Relaxed structures: Fm-3m Xe(111) on R3c BaB2O4(11-20)

6 cells of Xe(111) on 1 of BaB2O4(11-20), with [01-1] along [1-10-1]; the film is strained by −3.5% and −4.2% in the plane and +2.0% along its normal. The learned potential PET-MAD placed the film on the substrate, for up to three pairs of terminations. DFT then relaxed up to 6 Å on each side of the interface, with the rest of the substrate held and the rest of the film rigid, and the same atoms of each slab alone.

The interface (B36Ba18O72Xe36), relaxed in r2SCAN+rVV10:
162
Lattice="8.3411 0 0 -2.1514 10.797 0 0 0 51.84" pbc="T T F"
O 5.578 8.431 6.604
Ba -0.636 7.103 7.038
O -0.618 10.647 6.994
Ba 6.506 3.115 7.337
O 5.524 5.43 7.306
Ba 1.855 10.385 7.646
O 4.082 2.242 7.671
B 5.395 8.79 7.828
O 2.054 3.553 7.854
O 3.407 6.454 7.915
B 1.131 0.348 8.124
O 0.046 4.83 8.152
B 4.643 5.866 8.192
O 0.004 1.175 8.358
B 3.18 2.916 8.371
O 4.317 9.533 8.353
B 1.162 4.283 8.629
O 1.543 7.83 8.561
O 6.329 8.364 8.845
B 2.643 7.137 8.853
O 1.932 0.086 9.294
B -0.314 1.725 9.613
O 4.955 5.728 9.576
B 4.137 9.82 9.714
O 6.964 2.502 9.779
O 3.327 3.002 9.775
O 1.417 4.383 10.022
O 3.006 10.383 10.117
O 3.107 7.092 10.203
B 6.253 8.663 10.198
B 1.716 0.645 10.549
B 2.45 3.671 10.649
B 4.254 6.38 10.611
O 5.174 9.483 10.589
O 0.563 1.449 10.658
Ba -1.052 5.355 10.995
O -1.251 8.177 11.097
Ba 4.973 1.824 11.549
Ba 1.279 8.723 11.494
O 2.494 0.447 11.591
O 4.707 6.327 11.852
O 2.626 3.584 11.96
O 6.796 3.584 12.822
O 0.537 6.327 12.929
Ba 0.788 1.935 13.241
Ba 5.424 8.841 13.29
O 6.514 0.51 13.415
O 2.936 8.188 13.744
Ba 3.068 5.41 13.774
B 6.616 3.793 14.112
O 4.527 1.534 14.224
B 0.094 6.498 14.159
O 0.98 9.452 14.168
B 5.756 0.861 14.437
O -1.105 7.154 14.481
O 5.51 4.464 14.645
B 2.125 8.758 14.615
O -1.125 10.516 14.602
O 2.614 2.745 15.038
O 7.547 3.296 15.047
B 0.003 9.975 15.021
B 3.706 2.036 15.247
O 0.848 6.035 15.267
O 6.094 0.636 15.781
B 6.801 7.435 15.801
B 5.249 4.576 16.027
O 5.709 8.144 16.011
O 2.301 8.695 16.001
B 7.371 3.36 16.434
O 4.121 5.117 16.447
O 0.264 9.862 16.403
O 4.141 1.756 16.567
B 0.51 6.259 16.612
O -0.719 6.933 16.824
B 5.34 1.099 16.889
O 6.227 4.053 16.88
B 1.369 9.191 16.936
Ba 8.315 0.011 17.274
O -0.159 2.789 17.304
O 1.267 5.908 17.633
Ba 2.329 3.443 17.758
Ba 3.882 7.334 17.807
O 5.783 0.929 18.119
O 1.55 8.982 18.227
O 5.72 8.982 19.088
O 1.612 0.929 19.196
O 5.575 5.846 19.487
Ba -0.276 7.23 19.503
Ba 6.511 3.334 19.561
O 3.99 2.777 19.977
Ba 2.036 10.759 20.055
B 1.147 0.987 20.433
O 3.65 6.868 20.416
B 5.545 9.079 20.399
O 2.077 4.097 20.475
B 4.802 6.062 20.533
O -0.006 1.695 20.828
B 3.153 3.275 20.872
O -0.095 4.989 20.944
O 4.509 9.793 21.02
O 1.695 7.907 21.282
O 6.423 8.419 21.276
B 1.038 4.432 21.351
O 1.845 0.349 21.474
B 2.762 7.135 21.456
O 5.024 5.52 21.795
B 7.862 1.747 22.172
O 3.23 2.984 22.226
B 4.237 9.674 22.406
O 6.753 2.437 22.453
O 1.216 4.146 22.711
O 3.073 6.584 22.713
B 6.258 8.313 22.672
B 1.52 0.488 22.85
O 3.118 10.22 22.88
B 4.218 5.782 22.958
O 0.287 1.084 23.126
B 2.301 3.415 23.241
O 5.119 8.932 23.186
Ba 7.094 4.988 23.437
O -1.187 7.636 23.382
O 2.39 0.055 23.747
Ba 1.219 8.536 23.736
Ba 4.598 1.678 24.014
O 4.617 5.296 24.099
O 2.489 3.074 24.472
Xe 4.774 10.568 26.392
Xe 2.672 6.896 26.766
Xe 6.799 7.035 26.923
Xe 0.433 3.391 26.997
Xe 0.558 10.644 27.17
Xe 4.671 3.478 27.262
Xe 4.647 8.246 30.492
Xe 0.514 1.042 30.618
Xe 2.57 4.651 30.65
Xe 4.717 1.036 30.695
Xe 6.765 4.663 30.688
Xe 0.485 8.238 30.683
Xe 2.609 2.231 34.235
Xe 6.779 2.231 34.235
Xe 0.501 5.83 34.235
Xe 4.672 5.83 34.235
Xe -1.606 9.429 34.235
Xe 2.565 9.429 34.235
Xe 0.516 3.431 37.839
Xe 4.687 3.431 37.839
Xe 2.579 7.03 37.839
Xe 6.75 7.03 37.839
Xe 0.472 10.629 37.839
Xe 4.643 10.629 37.839
Xe 0.509 1.045 41.465
Xe 4.679 1.045 41.465
Xe 2.572 4.644 41.465
Xe 6.743 4.644 41.465
Xe 0.465 8.243 41.465
Xe 4.635 8.243 41.465
Xe 2.616 2.215 45.108
Xe 6.787 2.215 45.108
Xe 0.509 5.814 45.108
Xe 4.679 5.814 45.108
Xe -1.598 9.412 45.108
Xe 2.572 9.412 45.108

The strained slab of Fm-3m Xe(111) alone (Xe36), relaxed in r2SCAN+rVV10:
36
Lattice="8.3411 0 0 -2.1514 10.797 0 0 0 32" pbc="T T F"
Xe 0.493 3.419 6.917
Xe 4.663 3.421 6.923
Xe 2.55 7.021 6.927
Xe 6.726 7.019 6.92
Xe 0.449 10.62 6.939
Xe 4.615 10.616 6.923
Xe 0.503 1.023 10.564
Xe 4.677 1.023 10.572
Xe 2.572 4.619 10.56
Xe 6.743 4.622 10.563
Xe 0.464 8.22 10.569
Xe 4.636 8.219 10.563
Xe 2.605 2.216 14.21
Xe 6.775 2.216 14.21
Xe 0.497 5.815 14.21
Xe 4.668 5.815 14.21
Xe -1.61 9.414 14.21
Xe 2.561 9.414 14.21
Xe 0.512 3.416 17.814
Xe 4.683 3.416 17.814
Xe 2.575 7.015 17.814
Xe 6.746 7.015 17.814
Xe 0.468 10.614 17.814
Xe 4.639 10.614 17.814
Xe 0.505 1.03 21.441
Xe 4.675 1.03 21.441
Xe 2.568 4.629 21.441
Xe 6.739 4.629 21.441
Xe 0.461 8.228 21.441
Xe 4.631 8.228 21.441
Xe 2.612 2.199 25.083
Xe 6.783 2.199 25.083
Xe 0.505 5.798 25.083
Xe 4.675 5.798 25.083
Xe -1.602 9.397 25.083
Xe 2.568 9.397 25.083
